Relaxed structures from a DFT study of V on W's site in W (Im-3m)

They can include metastable forms and reference structures, such as a clean host or a free molecule. Learned potentials proposed many of the starting structures, and made any amorphous part.

A periodic cell (VW215), relaxed in r2SCAN:
216
Lattice="-9.507 9.507 9.507 9.507 -9.507 9.507 9.507 9.507 -9.507" pbc="T T T"
W 7.933 7.933 -7.933
W 6.342 6.342 -6.342
W 9.507 6.341 -6.341
W 6.341 9.507 -6.341
W 4.753 4.753 -4.753
W 7.923 4.755 -4.755
W 11.091 4.755 -4.755
W 4.755 7.923 -4.755
W 7.923 7.923 -4.755
W 4.755 11.091 -4.755
W 3.165 3.165 -3.165
W 6.337 3.169 -3.169
W 9.507 3.169 -3.169
W 12.677 3.169 -3.169
W 3.169 6.337 -3.169
W 6.338 6.338 -3.17
W 9.507 6.338 -3.17
W 3.169 9.507 -3.169
W 6.338 9.507 -3.17
W 3.169 12.677 -3.169
W 1.574 1.574 -1.574
W 4.752 1.584 -1.584
W 7.922 1.585 -1.585
W 11.092 1.585 -1.585
W 14.262 1.584 -1.584
W 1.584 4.752 -1.584
W 4.752 4.752 -1.584
W 7.922 4.753 -1.585
W 11.092 4.753 -1.585
W 1.585 7.922 -1.585
W 4.753 7.922 -1.585
W 7.922 7.922 -1.585
W 1.585 11.092 -1.585
W 4.753 11.092 -1.585
W 1.584 14.262 -1.584
V 0 0 0
W 3.158 0 0
W 6.336 0 0
W 9.507 0 0
W 12.677 0 0
W 15.856 0 0
W 0 3.158 0
W 3.166 3.166 0
W 6.337 3.169 0
W 9.507 3.169 0
W 12.677 3.169 0
W 0 6.336 0
W 3.169 6.337 0
W 6.338 6.338 0
W 9.507 6.338 0
W 0 9.507 0
W 3.169 9.507 0
W 6.338 9.507 0
W 0 12.677 0
W 3.169 12.677 0
W 0 15.856 0
W 1.574 -1.574 1.574
W 4.752 -1.584 1.584
W 7.922 -1.585 1.585
W 11.092 -1.585 1.585
W 14.262 -1.584 1.584
W -1.574 1.574 1.574
W 1.574 1.574 1.574
W 4.752 1.584 1.584
W 7.922 1.585 1.585
W 11.092 1.585 1.585
W 14.262 1.584 1.584
W -1.584 4.752 1.584
W 1.584 4.752 1.584
W 4.752 4.752 1.584
W 7.922 4.753 1.585
W 11.092 4.753 1.585
W -1.585 7.922 1.585
W 1.585 7.922 1.585
W 4.753 7.922 1.585
W 7.922 7.922 1.585
W -1.585 11.092 1.585
W 1.585 11.092 1.585
W 4.753 11.092 1.585
W -1.584 14.262 1.584
W 1.584 14.262 1.584
W 3.165 -3.165 3.165
W 6.337 -3.169 3.169
W 9.507 -3.169 3.169
W 12.677 -3.169 3.169
W 0 0 3.158
W 3.166 0 3.166
W 6.337 0 3.169
W 9.507 0 3.169
W 12.677 0 3.169
W -3.165 3.165 3.165
W 0 3.166 3.166
W 3.165 3.165 3.165
W 6.337 3.169 3.169
W 9.507 3.169 3.169
W 12.677 3.169 3.169
W -3.169 6.337 3.169
W 0 6.337 3.169
W 3.169 6.337 3.169
W 6.338 6.338 3.17
W 9.507 6.338 3.17
W -3.169 9.507 3.169
W 0 9.507 3.169
W 3.169 9.507 3.169
W 6.338 9.507 3.17
W -3.169 12.677 3.169
W 0 12.677 3.169
W 3.169 12.677 3.169
W 4.753 -4.753 4.753
W 7.923 -4.755 4.755
W 11.091 -4.755 4.755
W 1.584 -1.584 4.752
W 4.752 -1.584 4.752
W 7.922 -1.585 4.753
W 11.092 -1.585 4.753
W -1.584 1.584 4.752
W 1.584 1.584 4.752
W 4.752 1.584 4.752
W 7.922 1.585 4.753
W 11.092 1.585 4.753
W -4.753 4.753 4.753
W -1.584 4.752 4.752
W 1.584 4.752 4.752
W 4.753 4.753 4.753
W 7.923 4.755 4.755
W 11.091 4.755 4.755
W -4.755 7.923 4.755
W -1.585 7.922 4.753
W 1.585 7.922 4.753
W 4.755 7.923 4.755
W 7.923 7.923 4.755
W -4.755 11.091 4.755
W -1.585 11.092 4.753
W 1.585 11.092 4.753
W 4.755 11.091 4.755
W 6.342 -6.342 6.342
W 9.507 -6.341 6.341
W 3.169 -3.169 6.337
W 6.338 -3.17 6.338
W 9.507 -3.17 6.338
W 0 0 6.336
W 3.169 0 6.337
W 6.338 0 6.338
W 9.507 0 6.338
W -3.169 3.169 6.337
W 0 3.169 6.337
W 3.169 3.169 6.337
W 6.338 3.17 6.338
W 9.507 3.17 6.338
W -6.342 6.342 6.342
W -3.17 6.338 6.338
W 0 6.338 6.338
W 3.17 6.338 6.338
W 6.342 6.342 6.342
W 9.507 6.341 6.341
W -6.341 9.507 6.341
W -3.17 9.507 6.338
W 0 9.507 6.338
W 3.17 9.507 6.338
W 6.341 9.507 6.341
W 7.933 -7.933 7.933
W 4.755 -4.755 7.923
W 7.923 -4.755 7.923
W 1.585 -1.585 7.922
W 4.753 -1.585 7.922
W 7.922 -1.585 7.922
W -1.585 1.585 7.922
W 1.585 1.585 7.922
W 4.753 1.585 7.922
W 7.922 1.585 7.922
W -4.755 4.755 7.923
W -1.585 4.753 7.922
W 1.585 4.753 7.922
W 4.755 4.755 7.923
W 7.923 4.755 7.923
W -7.933 7.933 7.933
W -4.755 7.923 7.923
W -1.585 7.922 7.922
W 1.585 7.922 7.922
W 4.755 7.923 7.923
W 7.933 7.933 7.933
W 6.341 -6.341 9.507
W 3.169 -3.169 9.507
W 6.338 -3.17 9.507
W 0 0 9.507
W 3.169 0 9.507
W 6.338 0 9.507
W -3.169 3.169 9.507
W 0 3.169 9.507
W 3.169 3.169 9.507
W 6.338 3.17 9.507
W -6.341 6.341 9.507
W -3.17 6.338 9.507
W 0 6.338 9.507
W 3.17 6.338 9.507
W 6.341 6.341 9.507
W 4.755 -4.755 11.091
W 1.585 -1.585 11.092
W 4.753 -1.585 11.092
W -1.585 1.585 11.092
W 1.585 1.585 11.092
W 4.753 1.585 11.092
W -4.755 4.755 11.091
W -1.585 4.753 11.092
W 1.585 4.753 11.092
W 4.755 4.755 11.091
W 3.169 -3.169 12.677
W 0 0 12.677
W 3.169 0 12.677
W -3.169 3.169 12.677
W 0 3.169 12.677
W 3.169 3.169 12.677
W 1.584 -1.584 14.262
W -1.584 1.584 14.262
W 1.584 1.584 14.262
W 0 0 15.856
